Y2SiMoO8 (I-4)

This crystal was built from La2GeMoO8 (I-4; itself a constructed crystal) by replacing La by Y, then replacing Ge by Si.

Structure relaxed by HSE06 in our DFT code. Relaxed separately: r2SCAN (our DFT code), the machine-learned potential CHGNet 0.3.0+D3(BJ) and r2SCAN-L (VASP).

Computing times, on virtual CPUs of a shared AMD EPYC server
Method | k-points | One run
HSE06 (our DFT code) | 4×4×4 | 91 s on 1 CPU
r2SCAN (our DFT code) | 6×6×6 | 52 s on 1 CPU
r2SCAN-L (VASP) | 6×6×6 | not given
DD-RSH-CAM (VASP) | 3×3×3 | not given
HSE06+BSE (VASP) | 5×5×5 | not given
CHGNet 0.3.0+D3(BJ) | n/a | under 1 s on 1 CPU
One run is the wall time to compute the 12-atom cell from scratch, at fixed geometry with those k-points, plus any analysis of its bands, orbitals and charges, which differs between methods. One run of DD-RSH-CAM (VASP) leaves out the run for its permittivity. Semilocal runs correct the energies, forces and stresses of HSE06 (our DFT code) for a coarse k-mesh, and a single run's time leaves them out. The time of a method with +BSE in its name includes its semilocal bands and screening, but not the run whose gap it borrows.

r2SCAN-L is an orbital-free form of r2SCAN, which takes the density's Laplacian in place of the kinetic energy density. r2SCAN-L typically makes a semiconductor's gap 0.8 eV too narrow.

The crystal is tetragonal (I-4). Its primitive cell in extended XYZ format, in Å:
12
Lattice="-5.0217 0 0 0 -5.0217 0 -2.5109 2.5109 5.4988" pbc="T T T"
O -5.764 -3.845 1.869
O -3.688 -3.254 3.63
O -4.279 -1.177 1.869
O -6.355 -1.768 3.63
O -3.292 -3.663 0.903
O -3.869 -0.781 4.595
O -1.73 -1.358 0.903
O -6.174 0.781 4.595
Si -2.511 -2.511 0
Mo -5.022 -2.511 2.749
Y 0 0 0
Y -2.511 0 2.749

Y has 8 O at 2.30 to 2.42 Å; Si has 4 O at 1.66 Å; Mo has 4 O at 1.76 Å.

Property | HSE06 | r2SCAN | CHGNet 0.3.0+D3(BJ) | r2SCAN-L
Band gap (eV) | 3.86 | 2.65 | n/a | 2.29
Formation energy (eV/atom) | −3.005 | −3.183 | n/a | n/a
Volume per atom (Å³) | 11.56 | 11.61 | 11.74 | 11.62
Harmonic-mean electron mass (m_e) | n/a | 2.698 | n/a | 2.844
Highest TO phonon at Γ (cm⁻¹) | 931 | 896 | 840 | n/a

In HSE06 the gap is indirect. The hybrid DD-RSH-CAM in the program VASP disagrees on the band gap, giving 5.14 eV. mBJ in the program VASP has no result, as it failed a test of convergence. Excitons were added by the Bethe-Salpeter equation (HSE06+BSE, in VASP), on r2SCAN bands moved rigidly to the gap of HSE06. In tests, such excitons' binding energies lay 10 to 90% above those of published calculations. The ions are held still. In a polar crystal their screening weakens the real binding, at times severalfold if it is well under 1 eV. The equation's k-mesh and limited bands can put its refractive index 5% off, or 10% near the absorption edge. HSE06's gap is often 1 to 3 eV too narrow in a wide-gap crystal, and about 1 eV in a thin film, which puts the excitons too low by as much, and an index up to 15% too high. In HSE06+BSE, the lowest direct exciton's binding energy is 1.00 eV, the lowest bright exciton's energy is 2.99 eV and the mean refractive index at 589 nm is 2.11. The binding energy counts from the smallest direct gap, and that exciton is bright.

At 0 K, HSE06 finds no imaginary vibration at the zone centre, though PBEsol in our DFT code finds it unstable against strain.